Relaxed structures: Fd-3m Ge(110) on F-43m TiCoSb(110)

1 cell of Ge(110) on 1 of TiCoSb(110), with [1-10] along [1-10]; the film is strained by +3.2% and +3.2% in the plane and −1.6% along its normal. The learned potential PET-MAD placed the film on the substrate, for up to three pairs of terminations. DFT then relaxed up to 6 Å on each side of the interface, with the rest of the substrate held and the rest of the film rigid, and the same atoms of each slab alone.

The strained slab of Fd-3m Ge(110) alone (Ge22H2), relaxed in r2SCAN+rVV10:
24
Lattice="4.1292 0 0 0 5.8395 0 0 0 34.56" pbc="T T F"
Ge 2.054 5.511 6.728
Ge 4.12 0.858 7.468
Ge 4.121 2.801 8.895
Ge 2.057 4.204 8.876
Ge 4.121 1.232 10.87
Ge 2.057 5.64 10.876
Ge 4.122 2.732 12.856
Ge 2.058 4.159 12.856
Ge 4.123 1.239 14.825
Ge 2.058 5.652 14.825
Ge 4.122 2.732 16.795
Ge 2.058 4.159 16.795
Ge 4.123 1.239 18.764
Ge 2.058 5.652 18.764
Ge 4.122 2.732 20.733
Ge 2.058 4.159 20.733
Ge 4.126 1.244 22.704
Ge 2.06 5.65 22.704
Ge 4.127 2.739 24.673
Ge 2.063 4.155 24.674
Ge 4.127 1.207 26.582
Ge 2.062 5.69 26.583
H 4.124 2.045 27.876
H 2.069 4.848 27.874
